Relaxed point defects in Ag2CuPTe4 (I-4)

Each is one defect in a periodic cell, named by the atoms that it adds and removes. Nearby atoms may have rearranged, and its site needn't be the most stable one. Unless it was free, the lattice is the bulk crystal's, which may come from another functional.

One interstitial Na atom (Ag12Cu6NaP6Te24, charge +1), loosely relaxed in r2SCAN+rVV10:
49
Lattice="-9.4095 3.1365 -5.7329 -3.1365 9.4095 5.7329 3.1365 9.4095 -5.7329" pbc="T T T"
Ag -7.487 10.472 -7.376
Te -4.597 11.033 -7.43
Te -7.836 13.898 -7.214
Te -8.019 7.581 -7.023
Cu -6.161 12.423 -5.951
Cu -6.157 6.323 -5.89
Ag -3.006 9.43 -5.894
Ag -9.402 3.249 -5.686
Te -7.179 16.818 -4.79
Te -4.804 7.915 -4.485
Te -7.486 4.692 -4.436
Te 1.259 8.003 -4.384
Te -1.393 11.006 -4.394
Te -4.705 13.875 -4.422
Te -7.538 10.952 -4.337
Na -9.753 17.919 -3.867
P -6.189 3.129 -2.975
P -6.06 15.47 -3.033
Ag -9.279 6.237 -2.923
Ag -3.129 6.319 -2.933
P -6.164 9.361 -2.947
P -0.087 9.481 -2.916
Ag -9.429 12.486 -2.881
P -0.002 15.649 -2.862
Ag -3.141 18.739 -2.905
Ag -3.044 12.47 -2.771
Te -7.771 14.306 -1.572
Te -4.721 4.553 -1.482
Te -7.795 8.121 -1.47
Te -4.689 16.931 -1.472
Te -1.64 1.724 -1.415
Te -1.602 8.093 -1.42
Te -11.085 10.823 -1.38
Te -4.74 10.775 -1.391
Te -1.477 14.27 -1.33
Cu -3.161 3.212 -0.053
Ag -6.347 6.253 -0.115
Cu -9.402 9.565 -0.067
Ag -6.254 12.627 -0.067
Cu -3.237 9.371 0.025
Ag -0.051 12.354 0.01
Cu -3.11 15.643 0.01
Ag -0.113 6.398 0.115
Te -7.951 11.015 1.34
Te -1.774 4.706 1.44
Te -4.537 7.694 1.374
Te -1.856 10.955 1.435
Te -4.493 14.069 1.413
P -3.228 12.481 2.891

One interstitial Na atom (Ag12Cu6NaP6Te24, charge -1), loosely relaxed in r2SCAN+rVV10:
49
Lattice="-9.4095 3.1365 -5.7329 -3.1365 9.4095 5.7329 3.1365 9.4095 -5.7329" pbc="T T T"
Te -4.932 10.979 -7.602
Te -7.413 7.779 -7.51
Ag -7.761 10.599 -7.534
Te -7.884 14.056 -7.296
Cu -6.341 12.421 -5.975
Ag -3.234 9.62 -5.947
Cu -6.074 6.447 -5.822
Ag -3.191 15.496 -5.805
Ag -9.378 3.232 -5.635
Ag -8.985 8.938 -5.555
Te -7.213 16.631 -4.876
Te 0.979 8.198 -4.566
Te -7.51 4.809 -4.473
Te -1.53 11.179 -4.454
Te -4.772 13.763 -4.375
Te -4.677 7.918 -4.314
Na -9.271 18.707 -4.271
Te -7.567 10.908 -4.197
Ag -9.378 6.439 -3.093
P -6.274 3.175 -2.979
P -6.097 15.421 -3.016
P -6.114 9.361 -2.852
P -0.222 9.633 -2.934
Ag -2.877 6.448 -2.776
P -0.034 15.588 -2.814
Ag -3.269 18.737 -2.85
Ag -9.408 12.509 -2.724
Ag -3.063 12.518 -2.616
Te -4.669 4.579 -1.625
Te -1.556 1.689 -1.49
Te -7.752 8.05 -1.419
Te -7.713 14.268 -1.427
Te -4.86 16.983 -1.409
Te -4.577 10.61 -1.277
Te -11.094 10.76 -1.303
Te -1.26 7.93 -1.169
Te -1.588 14.372 -1.158
Cu -3.179 3.134 -0.25
Ag -6.187 12.446 -0.078
Cu -9.418 9.431 -0.009
Ag -0.228 12.344 0.021
Cu -3.144 9.043 0.074
Cu -3.369 15.644 0.116
Te -1.85 4.762 1.181
Te -8.021 11.007 1.348
Te -4.64 7.631 1.503
Te -1.874 10.789 1.462
Te -4.555 13.958 1.494
P -3.075 12.475 2.9

One interstitial Na atom (Ag24Cu12NaP12Te48, atomic moments summing to 0.7 μB), relaxed in r2SCAN+rVV10:
97
Lattice="-9.4095 -9.4095 -5.7329 -9.4095 9.4095 5.7329 -6.273 6.273 -11.4659" pbc="T T T"
Te -13.88 -1.576 -15.802
Ag -15.644 -0.002 -14.336
Te -14.029 -4.52 -12.888
Te -20.355 1.785 -12.85
Te -14.103 1.852 -12.917
Ag -12.547 0.044 -11.633
Cu -9.345 3.318 -11.572
Cu -21.928 3.154 -11.452
Ag -12.644 6.27 -11.463
Cu -15.684 3.164 -11.45
Te -14.374 -1.574 -10.18
Te -10.73 1.694 -10.225
Te -17.04 1.524 -10.093
Te -20.58 4.777 -10.087
Te -7.996 4.792 -10.069
Te -17.016 7.826 -10.074
Te -10.827 7.779 -10.076
Te -10.78 -4.672 -10.025
Te -14.322 4.717 -10.012
Na -12.477 0.008 -8.689
Ag -18.825 3.12 -8.656
P -15.692 0.019 -8.59
P -9.412 0.018 -8.584
Ag -12.546 3.094 -8.56
Ag -6.264 3.145 -8.623
P -21.934 6.3 -8.609
P -15.68 6.29 -8.588
P -9.422 6.278 -8.619
Ag -18.804 9.432 -8.622
Ag -12.54 9.399 -8.579
Ag -12.544 -3.067 -8.533
Te -7.852 1.391 -7.151
Te -17.259 4.928 -7.178
Te -20.381 7.637 -7.15
Te -7.882 7.631 -7.166
Te -17.22 11.231 -7.164
Te -10.943 -7.579 -7.1
Te -17.221 -1.348 -7.14
Te -10.932 4.908 -7.127
Te -14.165 7.647 -7.104
Te -10.84 -1.501 -6.869
Te -14.267 1.442 -6.945
Cu -6.312 6.162 -5.816
Ag -9.407 9.399 -5.759
Ag -15.685 -3.096 -5.717
Cu -18.786 0.028 -5.716
Cu -12.554 -0.026 -5.669
Cu -6.264 0.033 -5.72
Ag -9.419 3.108 -5.738
Ag -21.907 3.154 -5.692
Cu -18.783 6.287 -5.693
Cu -12.488 6.314 -5.74
Ag -15.695 9.479 -5.743
Ag -15.747 3.365 -5.563
Ag -9.317 -3.372 -5.495
Te -11.274 -4.737 -4.264
Te -7.615 -1.59 -4.344
Te -11.182 1.607 -4.315
Te -17.47 1.656 -4.311
Te -4.917 1.658 -4.343
Te -7.671 4.667 -4.33
Te -13.846 4.764 -4.272
Te -17.432 7.922 -4.337
Te -11.164 7.91 -4.315
Te -13.894 10.966 -4.34
Te -13.968 -1.57 -4.25
P -6.24 -3.087 -2.873
Ag -9.376 -0.005 -2.88
Ag -3.102 0.1 -2.903
P -12.512 3.167 -2.852
P -6.279 3.171 -2.866
Ag -15.702 6.338 -2.854
Ag -9.426 6.274 -2.854
P -12.531 9.447 -2.861
P -12.569 -3.115 -2.846
Ag -15.734 0.071 -2.818
P -18.829 3.189 -2.843
Te -4.751 -1.648 -1.456
Te -11.011 -1.757 -1.408
Te -14.039 1.802 -1.396
Te -7.821 1.819 -1.405
Te -17.23 4.495 -1.404
Te -11.006 4.525 -1.359
Te -4.762 4.544 -1.403
Te -14.07 8.095 -1.393
Te -10.992 10.799 -1.394
Ag -12.513 0.025 0.001
Ag -18.796 0.059 -0.013
Cu -15.625 3.138 0.02
Cu -3.214 3.12 0.002
Cu -9.374 3.184 0.04
Ag -12.539 6.325 0.015
Te -14.302 4.778 1.4
Te -8.023 4.779 1.432
Te -10.759 7.852 1.403
P -9.397 6.316 2.869
Te -7.88 7.647 4.366
